Relaxed structures from a DFT study of interstitial Ni at the coherent twin boundary on (111) in Ge (Fd-3m)

They can include metastable forms, forms that only their symmetry keeps from distorting, and reference structures, such as a clean host or a free molecule. Many lattices were held, and may come from another functional. Learned potentials proposed many of the starting structures, and made any amorphous part.

A periodic cell with the fault and a point defect at one site (240 Ge and 1 Ni atoms), relaxed in r2SCAN:
241
Lattice="12.0491 -6.9566 0 0 13.9131 0 0 0 32.8123" pbc="T T T"
Ge 10.046 -3.453 -0.001
Ge 6.021 3.504 -0.002
Ni 2.013 0 1.221
Ge 8.028 0 2.448
Ge 2.009 3.461 2.443
Ge 10.046 3.454 2.439
Ge 0.001 6.945 2.448
Ge 4.016 6.946 2.448
Ge 8.039 6.957 2.448
Ge 6.021 10.411 2.438
Ge 10.034 -3.462 2.457
Ge 4.06 0.02 2.481
Ge 6.032 3.495 2.456
Ge 12.008 6.976 2.481
Ge 2.008 10.412 2.455
Ge 8.037 -4.639 3.268
Ge 12.037 -4.62 3.281
Ge 6.036 -1.19 3.263
Ge 10.037 -1.149 3.272
Ge 4.032 2.337 3.281
Ge 8.03 2.317 3.268
Ge 2.01 5.783 3.264
Ge 6.031 5.808 3.272
Ge 10.032 5.766 3.263
Ge 0.002 9.258 3.269
Ge 4.016 9.258 3.269
Ge 2.01 12.711 3.304
Ge 8.033 -4.63 5.725
Ge 12.042 -4.618 5.733
Ge 6.024 -1.157 5.722
Ge 2.008 -1.132 5.746
Ge 10.041 -1.148 5.727
Ge 4.023 2.339 5.733
Ge 8.032 2.326 5.724
Ge 2.008 5.802 5.721
Ge 6.025 5.808 5.727
Ge 10.041 5.799 5.722
Ge 0.001 9.281 5.724
Ge 4.015 9.282 5.724
Ge 10.041 -5.793 6.545
Ge 4.017 -2.311 6.546
Ge 8.036 -2.311 6.548
Ge 2.009 1.189 6.549
Ge 6.026 1.164 6.544
Ge 10.041 1.17 6.548
Ge 8.031 4.646 6.548
Ge 2.009 8.121 6.545
Ge 6.026 8.126 6.548
Ge 0.001 11.602 6.546
Ge 0 4.654 6.555
Ge 4.018 4.654 6.554
Ge 10.041 -5.795 9.024
Ge 4.017 -2.317 9.026
Ge 8.034 -2.316 9.026
Ge 2.009 1.166 9.028
Ge 6.026 1.161 9.024
Ge 10.041 1.164 9.027
Ge 0.001 4.645 9.031
Ge 4.018 4.645 9.031
Ge 8.033 4.641 9.027
Ge 2.009 8.119 9.025
Ge 6.025 8.121 9.027
Ge 0 11.596 9.026
Ge 8.033 -4.635 9.848
Ge 12.047 -4.633 9.847
Ge 2.008 -1.156 9.845
Ge 6.024 -1.157 9.847
Ge 10.039 -1.155 9.849
Ge 4.018 2.323 9.847
Ge 8.032 2.321 9.847
Ge 6.026 5.802 9.85
Ge 10.041 5.799 9.847
Ge 0 9.278 9.848
Ge 4.015 9.278 9.848
Ge 2.008 5.802 9.851
Ge 8.034 -4.636 12.303
Ge 2.009 -1.157 12.301
Ge 6.025 -1.157 12.302
Ge 10.041 -1.156 12.304
Ge 0 2.322 12.302
Ge 4.018 2.321 12.302
Ge 8.033 2.321 12.303
Ge 2.009 5.8 12.306
Ge 6.026 5.8 12.304
Ge 10.042 5.799 12.303
Ge 0.001 9.277 12.303
Ge 4.017 9.277 12.303
Ge 6.025 -3.477 13.119
Ge 10.041 -3.476 13.121
Ge 0 0.002 13.12
Ge 4.016 0.002 13.12
Ge 8.032 0.002 13.121
Ge 2.008 3.48 13.119
Ge 6.025 3.48 13.12
Ge 10.041 3.48 13.12
Ge -0.001 6.958 13.121
Ge 4.017 6.958 13.122
Ge 8.034 6.959 13.121
Ge 2.008 10.437 13.12
Ge 6.025 -3.479 15.577
Ge 10.041 -3.479 15.578
Ge 0.001 0 15.578
Ge 4.017 0 15.578
Ge 8.033 0 15.578
Ge 2.009 3.478 15.577
Ge 6.025 3.478 15.578
Ge 10.042 3.478 15.578
Ge 0 6.956 15.578
Ge 4.017 6.956 15.579
Ge 8.034 6.956 15.579
Ge 2.009 10.435 15.577
Ge 10.041 -5.798 16.396
Ge 4.016 -2.319 16.396
Ge 8.032 -2.32 16.396
Ge 2.008 1.159 16.396
Ge 6.024 1.159 16.396
Ge 10.04 1.159 16.396
Ge 0 4.637 16.396
Ge 4.016 4.637 16.396
Ge 8.033 4.637 16.396
Ge 2.008 8.116 16.396
Ge 6.025 8.115 16.396
Ge 0 11.593 16.396
Ge 8.032 -2.322 18.853
Ge 2.008 1.157 18.854
Ge 6.025 1.157 18.854
Ge 10.041 1.157 18.853
Ge 0 4.634 18.853
Ge 4.017 4.635 18.853
Ge 8.033 4.635 18.854
Ge 2.008 8.114 18.854
Ge 6.025 8.113 18.853
Ge 10.041 8.113 18.854
Ge 0 11.592 18.854
Ge 4.016 11.592 18.854
Ge 6.024 -1.162 19.671
Ge 10.04 -1.163 19.67
Ge 0 2.315 19.671
Ge 4.016 2.315 19.671
Ge 8.032 2.315 19.671
Ge 2.008 5.794 19.669
Ge 6.024 5.794 19.67
Ge 10.041 5.794 19.671
Ge -0.001 9.272 19.671
Ge 4.016 9.272 19.67
Ge 8.032 9.272 19.671
Ge 2.008 12.75 19.672
Ge 6.025 -1.162 22.126
Ge 10.041 -1.164 22.124
Ge 0.001 2.315 22.127
Ge 4.017 2.315 22.126
Ge 8.034 2.315 22.126
Ge 2.009 5.793 22.124
Ge 6.026 5.793 22.125
Ge 10.042 5.794 22.127
Ge 0 9.271 22.126
Ge 4.017 9.271 22.125
Ge 8.033 9.272 22.126
Ge 2.009 12.75 22.127
Ge 10.04 -3.483 22.946
Ge 4.016 -0.004 22.949
Ge 8.033 -0.004 22.947
Ge 2.008 3.474 22.947
Ge 6.025 3.474 22.946
Ge 10.041 3.475 22.948
Ge -0.001 6.951 22.945
Ge 4.016 6.951 22.944
Ge 8.032 6.952 22.947
Ge 2.008 10.429 22.946
Ge 6.024 10.431 22.947
Ge 0 13.909 22.949
Ge 10.039 -3.484 25.424
Ge 4.016 -0.005 25.427
Ge 8.032 -0.005 25.425
Ge 2.007 3.474 25.426
Ge 6.025 3.472 25.424
Ge 10.041 3.474 25.426
Ge -0.001 6.948 25.422
Ge 4.016 6.948 25.422
Ge 8.031 6.952 25.426
Ge 2.007 10.427 25.423
Ge 6.023 10.43 25.425
Ge -0.001 13.908 25.427
Ge 6.025 -1.163 26.249
Ge 10.041 -1.166 26.246
Ge 0 2.316 26.247
Ge 4.017 2.316 26.247
Ge 8.034 2.314 26.247
Ge 2.008 5.793 26.247
Ge 6.025 5.791 26.246
Ge 10.04 5.794 26.249
Ge 0 9.267 26.242
Ge 4.017 9.266 26.242
Ge 8.032 9.271 26.247
Ge 2.009 12.746 26.245
Ge 6.025 -1.164 28.705
Ge 10.04 -1.17 28.701
Ge 0 2.311 28.704
Ge 4.015 2.311 28.704
Ge 8.034 2.311 28.702
Ge 12.047 2.303 28.696
Ge 2.008 5.792 28.704
Ge 6.024 5.787 28.701
Ge 10.039 5.793 28.705
Ge 4.016 9.259 28.695
Ge 8.031 9.267 28.703
Ge 2.007 12.724 28.7
Ge 8.032 -2.326 29.521
Ge 2.008 1.131 29.501
Ge 10.04 1.148 29.519
Ge 6.024 1.157 29.524
Ge 0.001 4.632 29.521
Ge 4.015 4.632 29.521
Ge 8.033 4.631 29.522
Ge 12.043 4.618 29.513
Ge 2.008 8.11 29.524
Ge 6.025 8.105 29.519
Ge 10.042 8.114 29.525
Ge 4.023 11.574 29.512
Ge 2.008 1.202 31.946
Ge 10.031 -5.766 31.986
Ge 8.029 -2.316 31.981
Ge 6.034 1.191 31.985
Ge 10.036 1.15 31.977
Ge 8.036 4.641 31.981
Ge 12.036 4.621 31.968
Ge 0.001 4.656 31.979
Ge 4.015 4.656 31.979
Ge 2.009 8.13 31.984
Ge 6.03 8.107 31.977
Ge 4.03 11.577 31.967
Ge 4.059 -0.019 32.768
Ge 8.028 0.001 32.802
Ge 2.009 3.502 32.794
Ge 10.034 3.464 32.793
Ge 12.009 6.937 32.77
Ge 0.001 6.969 32.801
Ge 4.017 6.968 32.801
Ge 8.039 6.958 32.802
Ge 6.033 10.42 32.792
Ge 2.009 10.453 32.806

A periodic cell with the fault and a point defect at one site (240 Ge and 1 Ni atoms), relaxed in r2SCAN:
241
Lattice="12.0491 -6.9566 0 0 13.9131 0 0 0 32.8123" pbc="T T T"
Ge 10.026 -3.479 2.433
Ge 4.017 -0.006 2.448
Ge 8.031 -0.008 2.446
Ge 2.022 3.478 2.433
Ge 10.039 3.462 2.438
Ge 4.017 6.949 2.446
Ge 0 6.951 2.444
Ge 8.032 6.95 2.448
Ge 2.009 10.419 2.438
Ge 0 13.873 2.431
Ge 6.022 3.469 2.45
Ge 6.027 10.426 2.45
Ge 0 2.298 3.174
Ge 6.025 -1.167 3.266
Ge 10.043 -1.163 3.265
Ge 4.014 2.31 3.278
Ge 8.032 2.311 3.264
Ge 2.007 5.794 3.265
Ge 6.025 5.79 3.266
Ge 10.035 5.777 3.257
Ge 0 9.269 3.265
Ge 4.017 9.268 3.264
Ge 8.035 9.267 3.278
Ge 2.015 12.733 3.257
Ge 12.048 -4.566 5.593
Ge 8.038 -4.629 5.74
Ge 6.021 -1.158 5.722
Ge 10.037 -1.143 5.722
Ge 4.01 2.328 5.74
Ge 8.027 2.32 5.72
Ge 2.011 5.814 5.721
Ge 6.027 5.798 5.722
Ge 10.04 5.779 5.709
Ge -0.001 9.278 5.723
Ge 4.021 9.277 5.72
Ge 2.008 12.736 5.709
Ge 8.036 -2.306 6.546
Ge 2.01 1.135 6.512
Ge 6.023 1.161 6.545
Ge 10.037 1.171 6.544
Ge 8.032 4.635 6.544
Ge 0 4.661 6.534
Ge 4.013 4.651 6.546
Ge 2.013 8.128 6.544
Ge 6.027 8.117 6.545
Ge 10.04 8.091 6.511
Ge 0 11.596 6.545
Ge 4.018 11.592 6.544
Ni 0 1.618 7.784
Ge 4.019 -2.322 9.024
Ge 8.037 -2.307 9.022
Ge 6.023 1.16 9.023
Ge 10.037 1.171 9.024
Ge 4.014 4.65 9.022
Ge 8.032 4.635 9.024
Ge 0.001 4.661 9.034
Ge 2.014 8.128 9.024
Ge 6.028 8.116 9.023
Ge 0.001 11.595 9.024
Ge 2.01 1.134 9.058
Ge 10.041 8.091 9.059
Ge 8.038 -4.63 9.829
Ge 6.022 -1.159 9.846
Ge 10.038 -1.143 9.847
Ge 4.01 2.327 9.829
Ge 8.027 2.319 9.848
Ge 2.012 5.814 9.847
Ge 6.028 5.797 9.846
Ge 0 9.277 9.846
Ge 4.022 9.276 9.848
Ge 10.04 5.779 9.86
Ge 2.009 12.736 9.86
Ge -0.001 2.391 9.975
Ge 6.027 -1.169 12.302
Ge 10.043 -1.165 12.303
Ge 4.016 2.308 12.291
Ge 8.033 2.309 12.304
Ge 2.009 5.792 12.303
Ge 6.026 5.788 12.302
Ge 10.036 5.775 12.312
Ge 0.001 9.267 12.303
Ge 4.019 9.266 12.304
Ge 8.036 9.265 12.291
Ge 2.016 12.731 12.312
Ge 0.002 2.297 12.394
Ge 10.027 -3.481 13.135
Ge 4.018 -0.009 13.12
Ge 8.033 -0.01 13.122
Ge 2.023 3.476 13.136
Ge 6.023 3.467 13.118
Ge 10.041 3.46 13.13
Ge 0.001 6.948 13.123
Ge 4.019 6.947 13.122
Ge 8.033 6.948 13.12
Ge 2.01 10.417 13.13
Ge 6.028 10.423 13.118
Ge 0.001 13.872 13.137
Ge 10.036 -3.483 15.591
Ge 4.018 -0.008 15.579
Ge 8.033 -0.009 15.581
Ge 2.016 3.473 15.592
Ge 6.024 3.469 15.578
Ge 10.042 3.465 15.586
Ge 0.001 6.948 15.582
Ge 4.018 6.948 15.581
Ge 8.033 6.949 15.579
Ge 2.01 10.422 15.586
Ge 6.027 10.426 15.578
Ge 0.001 13.899 15.592
Ge 8.028 -2.325 16.406
Ge 10.041 1.147 16.403
Ge 2.011 1.15 16.4
Ge 6.025 1.151 16.399
Ge 0.001 4.629 16.401
Ge 4.022 4.631 16.406
Ge 8.032 4.628 16.396
Ge 2.009 8.104 16.403
Ge 6.025 8.107 16.399
Ge 10.04 8.107 16.4
Ge 0.001 11.579 16.406
Ge 4.018 11.585 16.396
Ge 8.031 -2.327 18.862
Ge 2.01 1.149 18.858
Ge 10.041 1.148 18.86
Ge 6.025 1.15 18.857
Ge 0.001 4.628 18.859
Ge 4.02 4.63 18.862
Ge 8.033 4.628 18.855
Ge 2.009 8.104 18.86
Ge 6.025 8.107 18.857
Ge 10.041 8.106 18.858
Ge 0.001 11.582 18.862
Ge 4.018 11.585 18.855
Ge 6.022 -1.168 19.677
Ge 10.04 -1.171 19.677
Ge 0 2.308 19.674
Ge 4.017 2.309 19.675
Ge 8.033 2.309 19.674
Ge 2.009 5.786 19.677
Ge 6.027 5.788 19.677
Ge 10.04 5.786 19.674
Ge 0 9.263 19.677
Ge 4.016 9.266 19.674
Ge 8.032 9.266 19.675
Ge 2.009 12.743 19.674
Ge 6.024 -1.168 22.131
Ge 10.041 -1.17 22.131
Ge 0.001 2.309 22.129
Ge 4.017 2.31 22.13
Ge 8.033 2.31 22.129
Ge 2.009 5.787 22.131
Ge 6.026 5.789 22.131
Ge 10.041 5.787 22.129
Ge 0.001 9.265 22.131
Ge 4.017 9.266 22.129
Ge 8.034 9.266 22.13
Ge 2.009 12.744 22.129
Ge 10.041 -3.489 22.951
Ge 4.015 -0.009 22.951
Ge 8.032 -0.009 22.951
Ge 2.008 3.468 22.951
Ge 6.025 3.469 22.95
Ge 10.04 3.468 22.951
Ge 0 6.946 22.951
Ge 4.017 6.947 22.951
Ge 8.033 6.947 22.951
Ge 2.008 10.425 22.951
Ge 6.024 10.425 22.95
Ge 0 13.903 22.95
Ge 10.041 -3.488 25.429
Ge 4.015 -0.008 25.429
Ge 8.032 -0.008 25.429
Ge 2.008 3.469 25.429
Ge 6.024 3.47 25.428
Ge 10.04 3.469 25.429
Ge 0 6.947 25.428
Ge 4.016 6.949 25.429
Ge 8.033 6.949 25.428
Ge 2.008 10.426 25.429
Ge 6.024 10.426 25.428
Ge 0 13.904 25.429
Ge 6.024 -1.167 26.249
Ge 10.041 -1.168 26.249
Ge 2.009 5.789 26.249
Ge 6.026 5.79 26.249
Ge 0 9.266 26.248
Ge 8.033 9.268 26.25
Ge 0 2.31 26.25
Ge 4.017 2.311 26.25
Ge 8.033 2.311 26.25
Ge 10.041 5.789 26.25
Ge 4.017 9.268 26.251
Ge 2.009 12.745 26.25
Ge 6.022 -1.166 28.703
Ge 10.04 -1.169 28.703
Ge -0.001 2.31 28.706
Ge 4.016 2.311 28.705
Ge 8.032 2.311 28.706
Ge 2.008 5.788 28.703
Ge 6.025 5.79 28.703
Ge 10.039 5.788 28.705
Ge -0.001 9.265 28.703
Ge 4.016 9.267 28.706
Ge 8.031 9.268 28.705
Ge 2.008 12.745 28.705
Ge 8.03 -2.325 29.518
Ge 10.04 1.15 29.52
Ge 2.009 1.151 29.522
Ge 6.024 1.152 29.523
Ge 0 4.63 29.521
Ge 4.019 4.631 29.518
Ge 8.032 4.63 29.524
Ge 2.008 8.107 29.52
Ge 6.025 8.109 29.523
Ge 10.04 8.108 29.522
Ge 0 11.584 29.518
Ge 4.017 11.587 29.525
Ge 8.027 -2.323 31.975
Ge 10.039 1.149 31.977
Ge 2.009 1.152 31.98
Ge 6.024 1.153 31.981
Ge -0.001 4.631 31.979
Ge 4.021 4.633 31.975
Ge 8.031 4.63 31.983
Ge 2.008 8.106 31.977
Ge 6.024 8.109 31.981
Ge 10.038 8.108 31.98
Ge -0.001 11.581 31.974
Ge 4.016 11.587 31.984
Ge 10.035 -3.482 32.789
Ge 4.018 -0.006 32.801
Ge 8.032 -0.007 32.8
Ge 2.014 3.475 32.789
Ge 6.023 3.471 32.802
Ge 10.041 3.467 32.794
Ge 0 6.95 32.798
Ge 4.017 6.95 32.8
Ge 8.032 6.95 32.801
Ge 2.008 10.424 32.794
Ge 6.026 10.427 32.803
Ge 0 13.901 32.788

A periodic cell with the fault and a point defect at one site (240 Ge and 1 Ni atoms), relaxed in r2SCAN:
241
Lattice="12.0491 -6.9566 0 0 13.9131 0 0 0 32.8123" pbc="T T T"
Ge 12.047 -6.956 2.447
Ge 6.021 -3.477 2.446
Ge 10.03 -3.473 2.438
Ge 4.012 -0.013 2.433
Ge 8.032 0.001 2.444
Ge 12.039 0.007 2.437
Ge 1.977 3.496 2.431
Ge 6.035 3.489 2.432
Ge 10.039 3.481 2.446
Ge 4.015 6.959 2.447
Ge 8.027 6.957 2.45
Ge 2.005 10.439 2.45
Ge 4.003 2.328 3.175
Ge 8.03 -4.636 3.264
Ge 12.032 -4.634 3.256
Ge 2.006 -1.155 3.278
Ge 6.026 -1.158 3.265
Ge 10.039 -1.158 3.265
Ge 8.033 2.318 3.264
Ge 12.047 2.322 3.264
Ge 1.998 5.812 3.256
Ge 6.02 5.799 3.277
Ge 10.038 5.8 3.266
Ge 4.014 9.278 3.266
Ge 4.082 2.28 5.594
Ge 12.038 -4.632 5.708
Ge 2.023 -1.161 5.739
Ge 6.042 -1.173 5.722
Ge 10.047 -1.163 5.723
Ge 8.054 2.311 5.721
Ge 1.997 5.804 5.708
Ge 6.033 5.785 5.739
Ge 10.047 5.797 5.723
Ge 0.008 9.277 5.721
Ge 4.02 9.27 5.723
Ge 8.035 9.268 5.72
Ge 10.043 -5.799 6.544
Ge 4.033 -2.324 6.546
Ge 8.046 -2.33 6.544
Ge 6.05 1.146 6.534
Ge 1.991 1.169 6.511
Ge 10.058 1.155 6.544
Ge 0.006 4.635 6.545
Ge 8.046 4.627 6.546
Ge 4 4.65 6.511
Ge 2.011 8.117 6.544
Ge 6.029 8.112 6.545
Ge 0.007 11.594 6.545
Ni 3.413 2.669 7.784
Ge 10.042 -5.798 9.024
Ge 4.033 -2.323 9.022
Ge 8.045 -2.33 9.024
Ge 6.05 1.147 9.033
Ge 10.058 1.156 9.024
Ge 0.006 4.636 9.024
Ge 8.046 4.627 9.022
Ge 2.011 8.117 9.024
Ge 6.029 8.112 9.023
Ge 0.006 11.595 9.023
Ge 1.991 1.169 9.058
Ge 4 4.65 9.058
Ge 2.022 -1.161 9.829
Ge 6.041 -1.172 9.846
Ge 10.047 -1.163 9.845
Ge 8.053 2.311 9.847
Ge 6.033 5.786 9.829
Ge 10.047 5.798 9.846
Ge 0.008 9.278 9.848
Ge 4.019 9.271 9.846
Ge 8.035 9.268 9.848
Ge 12.037 -4.631 9.86
Ge 1.997 5.805 9.86
Ge 4.082 2.28 9.975
Ge 8.029 -4.635 12.304
Ge 12.031 -4.633 12.311
Ge 2.005 -1.153 12.29
Ge 6.026 -1.156 12.303
Ge 10.038 -1.156 12.302
Ge 8.033 2.32 12.303
Ge 12.046 2.324 12.304
Ge 1.997 5.813 12.312
Ge 6.019 5.8 12.29
Ge 10.037 5.801 12.302
Ge 4.013 9.279 12.302
Ge 4.002 2.33 12.394
Ge 12.046 -6.955 13.12
Ge 6.02 -3.476 13.121
Ge 10.03 -3.472 13.13
Ge 4.012 -0.012 13.134
Ge 8.031 0.002 13.124
Ge 12.038 0.008 13.13
Ge 1.976 3.498 13.136
Ge 6.034 3.491 13.135
Ge 10.038 3.483 13.122
Ge 4.014 6.96 13.12
Ge 8.026 6.959 13.118
Ge 2.004 10.441 13.118
Ge 12.046 -6.955 15.579
Ge 6.021 -3.476 15.58
Ge 10.034 -3.473 15.586
Ge 4.014 -0.004 15.591
Ge 8.03 0.003 15.582
Ge 12.042 0.005 15.585
Ge 2.001 3.484 15.592
Ge 6.028 3.485 15.591
Ge 10.039 3.482 15.581
Ge 4.014 6.96 15.579
Ge 8.029 6.959 15.577
Ge 2.005 10.439 15.578
Ge 10.036 -5.795 16.396
Ge 8.026 -2.316 16.402
Ge 12.041 -2.314 16.406
Ge 2.004 1.16 16.4
Ge 6.021 1.162 16.401
Ge 10.035 1.164 16.402
Ge 4.013 4.642 16.4
Ge 8.034 4.643 16.405
Ge 12.046 4.64 16.399
Ge 2.005 8.119 16.396
Ge 6.021 8.118 16.398
Ge 4.013 11.591 16.405
Ge 10.037 -5.795 18.855
Ge 8.027 -2.316 18.859
Ge 12.043 -2.315 18.861
Ge 2.004 1.162 18.858
Ge 6.021 1.162 18.858
Ge 10.036 1.163 18.859
Ge 4.013 4.641 18.857
Ge 8.031 4.642 18.861
Ge 12.046 4.64 18.857
Ge 2.005 8.119 18.855
Ge 6.021 8.119 18.857
Ge 4.013 11.594 18.861
Ge 8.028 -4.636 19.674
Ge 12.044 -4.636 19.674
Ge 2.004 -1.158 19.675
Ge 6.019 -1.157 19.676
Ge 10.034 -1.156 19.676
Ge 4.011 2.321 19.674
Ge 8.028 2.322 19.676
Ge 12.045 2.321 19.673
Ge 2.004 5.8 19.674
Ge 6.021 5.8 19.674
Ge 10.038 5.8 19.676
Ge 4.012 9.276 19.676
Ge 8.03 -4.636 22.129
Ge 12.045 -4.635 22.129
Ge 2.005 -1.157 22.129
Ge 6.021 -1.157 22.13
Ge 10.037 -1.156 22.131
Ge 4.012 2.322 22.129
Ge 8.029 2.322 22.13
Ge 12.046 2.322 22.129
Ge 2.005 5.8 22.129
Ge 6.021 5.8 22.129
Ge 10.039 5.8 22.13
Ge 4.013 9.277 22.13
Ge 6.02 -3.477 22.95
Ge 12.045 0.002 22.95
Ge 6.02 3.481 22.95
Ge 12.046 -6.954 22.95
Ge 10.037 -3.476 22.951
Ge 4.012 0.002 22.95
Ge 8.028 0.003 22.951
Ge 2.004 3.481 22.95
Ge 10.037 3.481 22.95
Ge 4.012 6.958 22.951
Ge 8.029 6.959 22.95
Ge 2.004 10.437 22.95
Ge 12.046 -6.955 25.427
Ge 6.021 -3.477 25.428
Ge 10.037 -3.477 25.428
Ge 4.012 0.002 25.428
Ge 8.028 0.002 25.428
Ge 12.045 0.002 25.428
Ge 2.004 3.48 25.429
Ge 6.02 3.48 25.428
Ge 10.038 3.48 25.428
Ge 4.013 6.957 25.428
Ge 8.029 6.958 25.428
Ge 2.005 10.436 25.428
Ge 12.046 -4.636 26.249
Ge 2.005 -1.158 26.249
Ge 6.021 -1.157 26.248
Ge 10.037 -1.157 26.248
Ge 4.013 2.321 26.249
Ge 8.03 2.321 26.248
Ge 2.005 5.8 26.249
Ge 6.022 5.799 26.249
Ge 10.039 5.8 26.248
Ge 4.014 9.276 26.248
Ge 8.03 -4.636 26.25
Ge 12.047 2.321 26.25
Ge 8.029 -4.637 28.705
Ge 12.044 -4.637 28.704
Ge 6.02 -1.158 28.703
Ge 10.035 -1.157 28.702
Ge 4.012 2.32 28.705
Ge 8.028 2.321 28.703
Ge 12.046 2.32 28.705
Ge 2.004 5.799 28.704
Ge 6.021 5.799 28.704
Ge 10.039 5.799 28.703
Ge 4.013 9.274 28.703
Ge 2.004 12.754 28.704
Ge 10.038 -5.796 29.524
Ge 8.028 -2.317 29.519
Ge 12.044 -2.316 29.517
Ge 2.005 1.161 29.521
Ge 6.022 1.161 29.52
Ge 10.036 1.162 29.52
Ge 4.013 4.64 29.521
Ge 8.032 4.641 29.518
Ge 12.046 4.639 29.523
Ge 2.006 8.118 29.524
Ge 6.022 8.117 29.523
Ge 4.013 11.593 29.518
Ge 8.027 -2.317 31.977
Ge 12.041 -2.315 31.973
Ge 2.004 1.159 31.979
Ge 6.022 1.16 31.978
Ge 10.036 1.163 31.977
Ge 4.014 4.641 31.979
Ge 8.035 4.642 31.974
Ge 12.047 4.638 31.981
Ge 2.005 8.118 31.983
Ge 6.022 8.117 31.981
Ge 10.037 8.117 31.983
Ge 4.013 11.59 31.974
Ge 12.047 -6.956 32.801
Ge 6.022 -3.477 32.799
Ge 10.035 -3.475 32.793
Ge 4.014 -0.005 32.789
Ge 8.031 0.001 32.797
Ge 12.043 0.004 32.793
Ge 2.001 3.483 32.787
Ge 6.029 3.483 32.788
Ge 10.039 3.48 32.799
Ge 4.015 6.959 32.801
Ge 8.029 6.957 32.802
Ge 2.006 10.438 32.803
